Relaxed structures: I-42d CuAlS2(110) on R-3c LaAlO3(11-20)

2 cells of CuAlS2(110) on 2 of LaAlO3(11-20), with [1-10] along [2-201]; the film is strained by +2.2% and +1.3% in the plane and −1.4% along its normal. The learned potential PET-MAD placed the film on the substrate, for up to three pairs of terminations. DFT then relaxed up to 6 Å on each side of the interface, with the rest of the substrate held and the rest of the film rigid, and the same atoms of each slab alone.

The interface (48 Al, 20 Cu, 28 La, 84 O and 40 S atoms), relaxed in r2SCAN+rVV10:
220
Lattice="-0.0204 7.5582 0 -10.6788 0 0 0 0 50.4" pbc="T T F"
O -9.022 0.021 7.161
O -3.682 0.021 7.161
O -9.048 3.772 7.206
O -3.709 3.772 7.206
O -5.52 5.679 8.008
O -0.18 5.679 8.008
La -8.076 1.896 8.149
La -2.736 1.896 8.149
La -8.083 5.682 8.13
La -2.744 5.682 8.13
O -5.452 1.883 8.175
O -0.112 1.883 8.175
Al -10.54 3.81 8.275
Al -5.201 3.81 8.275
Al -10.53 7.535 8.253
Al -5.19 7.535 8.253
O -6.767 3.824 9.358
O -1.428 3.824 9.358
O -6.718 7.517 9.436
O -1.378 7.517 9.436
O -9.489 3.871 9.747
O -4.15 3.871 9.747
O -9.435 7.45 9.678
O -4.096 7.45 9.678
O -8.032 1.891 10.749
O -2.693 1.891 10.749
Al -8.014 0.006 10.873
Al -2.675 0.006 10.873
La -5.359 1.877 10.877
La -0.02 1.877 10.877
Al -8.011 3.773 10.872
Al -2.672 3.773 10.872
La -5.397 5.689 10.901
La -0.058 5.689 10.901
O -7.969 5.666 10.992
O -2.629 5.666 10.992
O -6.587 3.672 12.116
O -1.248 3.672 12.116
O -9.346 0.093 12.226
O -6.683 0.099 12.22
O -4.007 0.093 12.226
O -1.344 0.099 12.22
O -9.243 3.693 12.336
O -3.903 3.693 12.336
O -5.355 5.669 13.4
O -0.015 5.669 13.4
Al -5.339 0 13.551
Al 0 0 13.551
La -8.014 1.89 13.551
La -2.675 1.89 13.551
Al -5.35 3.779 13.551
Al -0.01 3.779 13.551
La -8.024 5.669 13.551
La -2.685 5.669 13.551
O -5.345 1.89 13.701
O -0.005 1.89 13.701
O -6.76 3.885 14.813
O -1.42 3.885 14.813
O -9.289 7.452 14.813
O -3.95 7.452 14.813
O -9.43 3.885 14.963
O -4.09 3.885 14.963
O -6.619 7.452 14.963
O -1.28 7.452 14.963
O -8.014 1.89 16.075
O -2.675 1.89 16.075
Al -8.009 0 16.226
Al -2.67 0 16.226
La -5.345 1.89 16.226
La -0.005 1.89 16.226
Al -8.019 3.779 16.226
Al -2.68 3.779 16.226
La -5.355 5.669 16.226
La -0.015 5.669 16.226
O -8.024 5.669 16.376
O -2.685 5.669 16.376
O -9.419 0.106 17.488
O -4.08 0.106 17.488
O -6.609 3.673 17.488
O -1.27 3.673 17.488
O -6.75 0.106 17.638
O -1.41 0.106 17.638
O -9.279 3.673 17.638
O -3.939 3.673 17.638
O -5.355 5.669 18.75
O -0.015 5.669 18.75
Al -5.339 0 18.9
Al 0 0 18.9
La -8.014 1.89 18.9
La -2.675 1.89 18.9
Al -5.35 3.779 18.9
Al -0.01 3.779 18.9
La -8.024 5.669 18.9
La -2.685 5.669 18.9
O -5.345 1.89 19.051
O -0.005 1.89 19.051
O -9.26 7.447 20.134
O -3.922 7.484 20.122
O -6.729 3.9 20.204
O -1.38 3.859 20.204
O -9.392 3.893 20.273
O -4.062 3.857 20.268
O -1.251 7.476 20.341
O -6.596 7.439 20.358
O -7.972 1.884 21.423
O -2.659 1.891 21.462
La -10.677 5.672 21.547
Al -8.025 -0.001 21.603
La -5.317 1.907 21.552
La -0.063 1.909 21.555
Al -8.027 3.787 21.591
Al -2.69 3.783 21.593
La -5.368 5.64 21.561
O -2.689 5.671 21.632
Al -2.702 7.554 21.588
O -8.05 5.672 21.795
O -4.165 0.006 22.732
O -9.519 0.13 22.748
O -9.346 3.613 22.882
O -6.654 3.665 22.922
O -4.02 3.774 22.882
O -1.331 3.82 22.94
O -6.839 0.102 23.116
O -1.511 7.55 23.073
Al -10.615 3.721 24.147
Al -5.323 7.542 24.122
Al -0.003 0.055 24.157
Al -5.284 3.798 24.179
La -2.531 5.633 24.224
O -10.614 5.654 24.203
O -5.673 5.681 24.208
O -5.271 1.879 24.327
O -0.409 1.902 24.344
La -7.866 1.978 24.288
La -8.167 5.766 24.517
La -2.867 1.829 24.795
O -9.334 0.399 25.348
O -4.014 4.216 25.432
O -4.06 7.146 25.371
O -9.439 3.335 25.463
Al -10.304 1.836 26.168
Al -4.96 5.664 26.157
S -6.711 4.002 26.366
S -1.3 0.103 26.456
S -1.337 3.683 26.587
S -6.661 7.482 26.563
Cu -5.886 2.029 27.038
Cu -0.46 5.71 27.049
S -9.351 1.827 28.282
S -4.012 1.889 28.306
Cu -7.962 3.644 28.278
Al -2.78 3.824 28.329
S -9.314 5.605 28.347
S -4.043 5.667 28.285
Al -8.103 7.543 28.32
Cu -2.687 7.515 28.312
Al -5.384 1.844 30.15
Cu -0.038 1.876 30.132
S -1.365 3.767 30.116
Al -0.051 5.625 30.149
Cu -5.393 5.651 30.141
S -6.708 7.543 30.121
S -6.663 3.725 30.171
S -1.337 7.51 30.173
S -4.015 1.826 31.957
S -9.348 1.886 32.004
Al -8.043 3.749 31.979
Cu -2.712 3.745 31.973
S -9.365 5.605 31.957
S -4.018 5.665 32.004
Cu -8.062 7.524 31.973
Al -2.714 7.528 31.979
Cu -5.376 1.853 33.82
Al -0.03 1.86 33.817
S -1.352 3.715 33.84
S -6.682 3.775 33.793
Al -5.379 5.639 33.817
Cu -0.047 5.632 33.82
S -6.702 7.494 33.84
S -1.353 7.554 33.793
S -9.355 1.826 35.635
S -4.026 5.605 35.635
S -4.008 1.886 35.682
Cu -8.052 3.745 35.651
Al -2.704 3.749 35.657
S -9.358 5.665 35.682
Al -8.053 7.528 35.657
Cu -2.722 7.524 35.651
Al -5.369 1.86 37.495
Cu -0.037 1.853 37.498
S -6.691 3.715 37.518
S -1.343 3.775 37.471
Cu -5.386 5.632 37.498
Al -0.04 5.639 37.495
S -1.362 7.494 37.518
S -6.692 7.554 37.471
S -3.977 1.823 39.3
S -9.357 1.879 39.336
Al -8.023 3.724 39.349
S -9.326 5.602 39.3
S -4.028 5.658 39.336
Al -2.693 7.503 39.349
Cu -2.702 3.761 39.408
Cu -8.052 7.54 39.408
S -6.617 3.746 41.125
S -1.287 7.526 41.125
S -6.591 0.026 41.211
Al -0.043 1.893 41.18
S -1.261 3.805 41.211
Al -5.393 5.672 41.18
Cu -5.068 1.96 41.337
Cu -10.418 5.739 41.337
Al -3.154 3.603 42.391
Al -8.504 7.382 42.391
Cu -3.067 0.021 42.458
Cu -8.417 3.8 42.458
S -9.374 1.79 42.961
S -4.045 5.569 42.961
S -3.978 1.844 43.317
S -9.327 5.623 43.317

The strained slab of I-42d CuAlS2(110) alone (20 Al, 20 Cu and 40 S atoms), relaxed in r2SCAN+rVV10:
80
Lattice="-0.0204 7.5582 0 -10.6788 0 0 0 0 30.24" pbc="T T F"
S -6.706 3.753 6.533
S -1.376 7.532 6.533
S -1.398 3.709 6.865
S -6.747 7.489 6.865
Al -0.497 1.74 7.43
Cu -5.756 1.939 7.36
Al -5.847 5.519 7.43
Cu -0.426 5.717 7.359
Cu -2.461 0.074 8.511
Cu -7.81 3.853 8.512
S -9.295 1.928 8.637
S -3.966 5.707 8.636
Al -8.062 0.018 8.659
S -3.975 1.881 8.727
Al -2.733 3.798 8.659
S -9.325 5.66 8.727
S -6.711 0.012 10.508
Al -5.375 1.856 10.513
Cu -0.042 1.893 10.459
S -1.382 3.791 10.508
Al -0.046 5.635 10.513
Cu -5.392 5.672 10.459
S -6.684 3.728 10.55
S -1.355 7.507 10.55
S -4.04 1.839 12.338
S -9.39 5.618 12.338
S -9.372 1.899 12.386
Al -8.068 3.762 12.361
Cu -2.737 3.758 12.355
S -4.043 5.678 12.386
Cu -8.086 7.537 12.355
Al -2.738 7.542 12.361
S -1.357 0.009 14.175
Cu -5.401 1.866 14.202
Al -0.054 1.873 14.198
S -1.377 3.728 14.221
S -6.707 3.788 14.175
Cu -0.071 5.645 14.202
Al -5.404 5.653 14.198
S -6.726 7.508 14.221
S -9.379 1.839 16.017
Cu -8.076 3.758 16.033
Al -2.728 3.762 16.039
S -4.05 5.618 16.017
Al -8.078 7.542 16.039
Cu -2.747 7.537 16.033
S -4.033 1.899 16.064
S -9.382 5.678 16.064
S -6.697 0.009 17.853
Al -5.394 1.873 17.877
Cu -0.061 1.866 17.88
S -6.716 3.728 17.9
S -1.367 3.788 17.853
Cu -5.411 5.645 17.88
Al -0.064 5.653 17.877
S -1.387 7.508 17.9
S -4.001 1.836 19.682
S -9.382 1.893 19.718
Al -8.047 3.737 19.731
S -9.351 5.615 19.682
S -4.053 5.672 19.718
Al -2.718 7.516 19.731
Cu -2.727 3.774 19.79
Cu -8.076 7.553 19.79
S -6.641 3.76 21.506
S -1.312 7.539 21.506
S -6.615 0.04 21.593
Al -0.068 1.906 21.562
S -1.286 3.819 21.593
Al -5.417 5.685 21.562
Cu -5.093 1.973 21.719
Cu -10.442 5.752 21.719
Cu -3.092 0.034 22.84
Al -3.179 3.616 22.772
Cu -8.441 3.813 22.84
Al -8.528 7.395 22.772
S -9.399 1.803 23.343
S -4.07 5.582 23.343
S -4.002 1.857 23.698
S -9.352 5.637 23.698

The interface (48 Al, 20 Cu, 28 La, 84 O and 40 S atoms), relaxed in r2SCAN+rVV10:
220
Lattice="-0.0204 7.5582 0 -10.6788 0 0 0 0 50.4" pbc="T T F"
O -8.99 0.021 6.774
O -3.65 0.021 6.774
O -7.043 3.759 6.776
O -1.704 3.759 6.776
La -8.025 5.67 7.715
O -5.355 5.668 7.67
La -2.686 5.67 7.715
O -0.015 5.668 7.67
O -10.682 1.89 7.802
La -8.014 1.893 7.76
O -5.343 1.89 7.802
La -2.674 1.893 7.76
Al -5.569 3.799 7.864
Al -0.229 3.799 7.864
Al -10.48 7.539 7.864
Al -5.141 7.539 7.864
O -9.275 3.832 8.929
O -3.936 3.832 8.929
O -6.774 7.505 8.924
O -1.435 7.505 8.924
O -6.558 3.844 9.353
O -1.219 3.844 9.353
O -9.491 7.489 9.352
O -4.151 7.489 9.352
O -8.014 1.889 10.361
O -2.675 1.889 10.361
Al -8.024 0.007 10.478
Al -2.685 0.007 10.478
La -5.345 1.892 10.484
La -0.006 1.892 10.484
Al -8.004 3.772 10.479
Al -2.665 3.772 10.479
La -5.355 5.67 10.498
La -0.016 5.67 10.498
O -8.023 5.67 10.584
O -2.683 5.67 10.584
O -6.634 0.082 11.772
O -1.295 0.082 11.772
O -9.393 3.697 11.774
O -4.053 3.697 11.774
O -9.291 0.105 11.882
O -3.952 0.105 11.882
O -6.736 3.671 11.881
O -1.396 3.671 11.881
O -5.355 5.669 13.006
O -0.015 5.669 13.006
Al -5.339 0 13.157
Al 0 0 13.157
La -8.014 1.89 13.157
La -2.675 1.89 13.157
Al -5.35 3.779 13.157
Al -0.01 3.779 13.157
La -8.024 5.669 13.157
La -2.685 5.669 13.157
O -5.345 1.89 13.307
O -0.005 1.89 13.307
O -6.76 3.885 14.419
O -1.42 3.885 14.419
O -9.289 7.452 14.419
O -3.95 7.452 14.419
O -9.43 3.885 14.569
O -4.09 3.885 14.569
O -6.619 7.452 14.569
O -1.28 7.452 14.569
O -8.014 1.89 15.681
O -2.675 1.89 15.681
Al -8.009 0 15.831
Al -2.67 0 15.831
La -5.345 1.89 15.831
La -0.005 1.89 15.831
Al -8.019 3.779 15.831
Al -2.68 3.779 15.831
La -5.355 5.669 15.831
La -0.015 5.669 15.831
O -8.024 5.669 15.982
O -2.685 5.669 15.982
O -9.419 0.106 17.094
O -4.08 0.106 17.094
O -6.609 3.673 17.094
O -1.27 3.673 17.094
O -6.75 0.106 17.244
O -1.41 0.106 17.244
O -9.279 3.673 17.244
O -3.939 3.673 17.244
O -5.355 5.669 18.356
O -0.015 5.669 18.356
Al -5.339 0 18.506
Al 0 0 18.506
La -8.014 1.89 18.506
La -2.675 1.89 18.506
Al -5.35 3.779 18.506
Al -0.01 3.779 18.506
La -8.024 5.669 18.506
La -2.685 5.669 18.506
O -5.345 1.89 18.657
O -0.005 1.89 18.657
O -9.331 3.894 19.804
O -3.982 3.867 19.816
O -6.723 7.435 19.773
O -9.364 7.467 19.832
O -6.647 3.873 19.894
O -1.323 3.855 19.885
O -4.033 7.487 19.887
O -1.334 7.47 19.903
O -7.997 1.901 21.007
O -2.652 1.879 21.132
La -10.649 1.868 21.186
La -5.392 1.905 21.166
Al -8.047 3.784 21.217
Al -2.696 3.789 21.165
La -10.647 5.664 21.184
La -5.406 5.676 21.166
Al -2.67 7.546 21.222
Al -8.005 7.554 21.162
O -8.027 5.66 21.303
O -2.679 5.674 21.279
O -6.515 0.07 22.245
O -9.511 3.687 22.325
O -4.056 3.722 22.416
O -9.283 0.091 22.535
O -3.904 0.031 22.741
O -1.366 0.041 22.664
O -6.793 3.709 22.737
O -1.495 3.749 22.742
Al -5.515 0.015 23.724
O -5.326 5.653 23.742
O -0.107 5.668 23.715
Al -10.577 0.02 23.811
La -2.695 1.923 23.829
Al -10.552 3.765 23.779
Al -5.242 3.756 23.762
La -2.715 5.635 23.787
O -5.297 1.885 23.864
O -0.16 1.9 23.884
La -8.064 5.712 24.066
La -8.032 1.862 24.177
O -6.896 7.514 24.804
O -9.217 3.831 24.943
O -3.969 3.8 25.07
O -9.563 7.526 25.257
S -2.11 5.697 26.62
Al -8.793 0.073 26.849
S -2.196 1.999 26.8
Al -3.488 3.916 26.761
S -7.569 1.932 26.968
Cu -8.916 3.726 27.018
S -7.659 5.66 27.018
Cu -3.185 7.535 27.177
S -4.869 3.873 28.549
S -10.258 0.081 28.613
Cu -0.981 5.8 28.607
S -4.87 0.034 28.661
Cu -6.14 1.948 28.719
Al -0.844 1.942 28.668
S -10.363 3.873 28.703
Al -6.203 5.713 28.682
Cu -8.878 0.068 30.474
Al -3.537 0.069 30.506
S -2.24 1.93 30.459
S -7.582 1.995 30.523
Cu -3.557 3.831 30.47
Al -8.905 3.858 30.466
S -7.576 5.715 30.491
S -2.268 5.761 30.518
S -4.897 0.102 32.306
Al -6.219 1.958 32.328
Cu -0.871 1.962 32.322
S -10.247 3.881 32.306
Cu -6.221 5.741 32.322
Al -0.89 5.737 32.328
S -10.244 0.042 32.353
S -4.914 3.821 32.353
S -7.58 1.932 34.142
S -2.251 5.711 34.142
Al -8.883 0.068 34.166
Cu -3.536 0.075 34.169
S -2.231 1.992 34.188
Al -3.554 3.847 34.166
Cu -8.886 3.854 34.169
S -7.581 5.771 34.188
S -4.904 0.042 36.031
S -10.236 0.102 35.984
Cu -6.211 1.962 36
Al -0.88 1.958 36.006
S -10.254 3.821 36.031
S -4.907 3.881 35.984
Al -6.229 5.737 36.006
Cu -0.881 5.741 36
Cu -8.876 0.075 37.848
Al -3.544 0.068 37.844
S -2.241 1.932 37.82
Al -8.893 3.847 37.844
Cu -3.547 3.854 37.848
S -7.59 5.711 37.82
S -7.571 1.992 37.867
S -2.241 5.771 37.867
S -4.936 0.105 39.65
S -10.285 3.884 39.65
S -10.234 0.049 39.685
Al -6.239 1.983 39.698
S -4.904 3.828 39.685
Al -0.91 5.762 39.698
Cu -0.881 1.946 39.757
Cu -6.231 5.725 39.757
Al -8.869 0.035 41.529
S -7.646 1.961 41.474
Al -3.54 3.814 41.529
S -2.316 5.74 41.474
S -2.322 1.901 41.56
S -7.671 5.681 41.56
Cu -9.194 3.747 41.686
Cu -3.865 7.526 41.686
Al -0.429 2.104 42.74
Al -5.779 5.883 42.74
Cu -5.845 1.907 42.807
Cu -0.516 5.686 42.807
S -10.217 0.138 43.31
S -4.888 3.917 43.31
S -4.935 0.084 43.666
S -10.284 3.863 43.666

The interface (48 Al, 20 Cu, 28 La, 84 O and 40 S atoms), relaxed in r2SCAN+rVV10:
220
Lattice="-0.0204 7.5582 0 -10.6788 0 0 0 0 50.4" pbc="T T F"
O -7.018 0.018 6.834
O -1.679 0.018 6.834
O -9.016 3.761 6.83
O -3.677 3.761 6.83
O -10.692 5.671 7.737
O -5.353 5.671 7.737
La -8.016 1.891 7.798
La -2.677 1.891 7.798
La -8.026 5.672 7.757
La -2.687 5.672 7.757
O -5.345 1.888 7.862
O -0.005 1.888 7.862
Al -10.479 3.797 7.923
Al -5.139 3.797 7.923
Al -5.572 7.542 7.925
Al -0.233 7.542 7.925
O -6.788 3.825 8.934
O -1.448 3.825 8.934
O -9.264 7.513 8.943
O -3.925 7.513 8.943
O -9.502 3.83 9.433
O -4.162 3.83 9.433
O -6.55 7.504 9.434
O -1.21 7.504 9.434
O -8.012 1.89 10.417
O -2.673 1.89 10.417
Al -8.012 0.007 10.521
Al -2.673 0.007 10.521
La -5.344 1.89 10.524
La -0.005 1.89 10.524
Al -8.017 3.771 10.52
Al -2.678 3.771 10.52
La -5.354 5.671 10.544
La -0.015 5.671 10.544
O -8.025 5.668 10.612
O -2.686 5.668 10.612
O -9.459 0.08 11.737
O -4.12 0.08 11.737
O -6.569 3.7 11.735
O -1.229 3.7 11.735
O -6.806 0.086 12.003
O -1.466 0.086 12.003
O -9.224 3.691 12.003
O -3.884 3.691 12.003
O -5.355 5.669 13.048
O -0.015 5.669 13.048
Al -5.339 0 13.198
Al 0 0 13.198
La -8.014 1.89 13.198
La -2.675 1.89 13.198
Al -5.35 3.779 13.198
Al -0.01 3.779 13.198
La -8.024 5.669 13.198
La -2.685 5.669 13.198
O -5.345 1.89 13.349
O -0.005 1.89 13.349
O -6.76 3.885 14.46
O -1.42 3.885 14.46
O -9.289 7.452 14.46
O -3.95 7.452 14.46
O -9.43 3.885 14.611
O -4.09 3.885 14.611
O -6.619 7.452 14.611
O -1.28 7.452 14.611
O -8.014 1.89 15.723
O -2.675 1.89 15.723
Al -8.009 0 15.873
Al -2.67 0 15.873
La -5.345 1.89 15.873
La -0.005 1.89 15.873
Al -8.019 3.779 15.873
Al -2.68 3.779 15.873
La -5.355 5.669 15.873
La -0.015 5.669 15.873
O -8.024 5.669 16.023
O -2.685 5.669 16.023
O -9.419 0.106 17.135
O -4.08 0.106 17.135
O -6.609 3.673 17.135
O -1.27 3.673 17.135
O -6.75 0.106 17.286
O -1.41 0.106 17.286
O -9.279 3.673 17.286
O -3.939 3.673 17.286
O -5.355 5.669 18.397
O -0.015 5.669 18.397
Al -5.339 0 18.548
Al 0 0 18.548
La -8.014 1.89 18.548
La -2.675 1.89 18.548
Al -5.35 3.779 18.548
Al -0.01 3.779 18.548
La -8.024 5.669 18.548
La -2.685 5.669 18.548
O -5.345 1.89 18.698
O -0.005 1.89 18.698
O -9.206 7.474 19.699
O -3.874 7.466 19.738
O -6.797 3.863 19.759
O -1.454 3.871 19.794
O -9.467 3.848 20.027
O -4.123 3.859 20.048
O -6.568 7.486 20.015
O -1.225 7.481 20.053
O -8.015 1.899 21.136
La -5.365 1.893 21.196
O -2.661 1.896 21.152
La -0.012 1.911 21.204
Al -7.997 3.792 21.242
La -10.687 5.659 21.214
La -5.374 5.673 21.205
Al -8.051 7.548 21.225
Al -2.666 3.789 21.272
O -8.032 5.663 21.313
Al -2.695 7.551 21.25
O -2.674 5.666 21.387
O -9.602 0.045 22.183
O -4.152 0.054 22.298
O -6.514 3.744 22.351
O -1.248 3.726 22.471
O -6.841 0.034 22.761
O -9.169 3.746 22.865
O -3.806 3.74 22.936
O -1.563 0.043 22.96
Al -10.466 0.013 23.744
Al -5.238 0.017 23.674
O -5.379 1.862 23.835
Al -5.449 3.76 23.812
Al -0.066 3.77 23.806
O -5.355 5.69 23.755
O -0.049 5.697 23.762
O -10.681 1.864 23.877
La -7.952 1.922 24.104
La -2.634 1.919 24.128
La -7.951 5.632 24.073
La -2.647 5.661 24.051
O -8.963 7.548 24.69
O -4.022 7.543 24.97
O -6.685 3.796 25.102
O -1.083 3.779 25.305
Cu -5.282 3.719 26.574
Al -4.415 0.126 26.723
S -9.278 5.409 26.716
S -9.328 1.946 26.844
S -3.606 2.176 26.849
Al -0.09 3.771 26.8
S -3.684 5.55 26.93
Cu -10.133 7.391 27.209
S -6.37 0.048 28.134
Cu -7.782 5.719 28.428
Al -7.756 1.888 28.48
S -6.491 3.771 28.572
S -1.183 7.511 28.672
Cu -2.414 1.883 28.761
S -1.119 3.768 28.786
Al -2.417 5.588 28.773
Cu -5.259 7.524 30.231
S -9.04 1.815 30.375
Al -5.136 3.752 30.4
S -9.064 5.713 30.406
Al -10.415 7.548 30.438
S -3.874 1.864 30.505
Cu -10.279 3.759 30.514
S -3.882 5.65 30.472
S -1.097 0.012 32.239
S -6.447 3.791 32.239
Cu -7.75 1.872 32.255
Al -2.419 1.868 32.261
S -1.115 3.731 32.286
Al -7.769 5.647 32.261
Cu -2.421 5.651 32.255
S -6.464 7.511 32.286
S -3.78 1.842 34.075
S -9.11 1.902 34.122
Al -10.433 3.757 34.099
Cu -5.086 3.764 34.103
S -9.13 5.621 34.075
S -3.781 5.681 34.122
Cu -10.436 7.543 34.103
Al -5.103 7.536 34.099
S -6.436 0.012 35.917
Al -7.759 1.868 35.94
Cu -2.411 1.872 35.933
S -1.107 3.791 35.917
Al -2.429 5.647 35.94
Cu -7.76 5.651 35.933
S -6.454 3.731 35.964
S -1.125 7.511 35.964
S -9.12 1.842 37.754
S -3.771 1.902 37.8
Cu -10.425 3.764 37.781
Al -5.093 3.757 37.777
S -3.79 5.621 37.754
S -9.12 5.681 37.8
Al -10.443 7.536 37.777
Cu -5.096 7.543 37.781
S -1.136 0.015 39.583
Al -2.439 1.893 39.631
S -1.105 3.738 39.619
S -6.485 3.794 39.583
Al -7.789 5.672 39.631
S -6.454 7.517 39.619
Cu -7.76 1.857 39.691
Cu -2.431 5.636 39.691
S -3.846 1.871 41.407
S -9.195 5.65 41.407
S -9.201 1.812 41.494
Al -10.419 3.725 41.462
S -3.871 5.591 41.494
Al -5.09 7.504 41.462
Cu -5.394 3.657 41.619
Cu -0.065 7.436 41.619
Cu -2.046 1.817 42.74
Al -7.308 2.014 42.673
Cu -7.395 5.596 42.74
Al -1.979 5.793 42.673
S -6.417 0.048 43.243
S -1.088 3.827 43.243
S -6.484 3.773 43.599
S -1.155 7.552 43.599
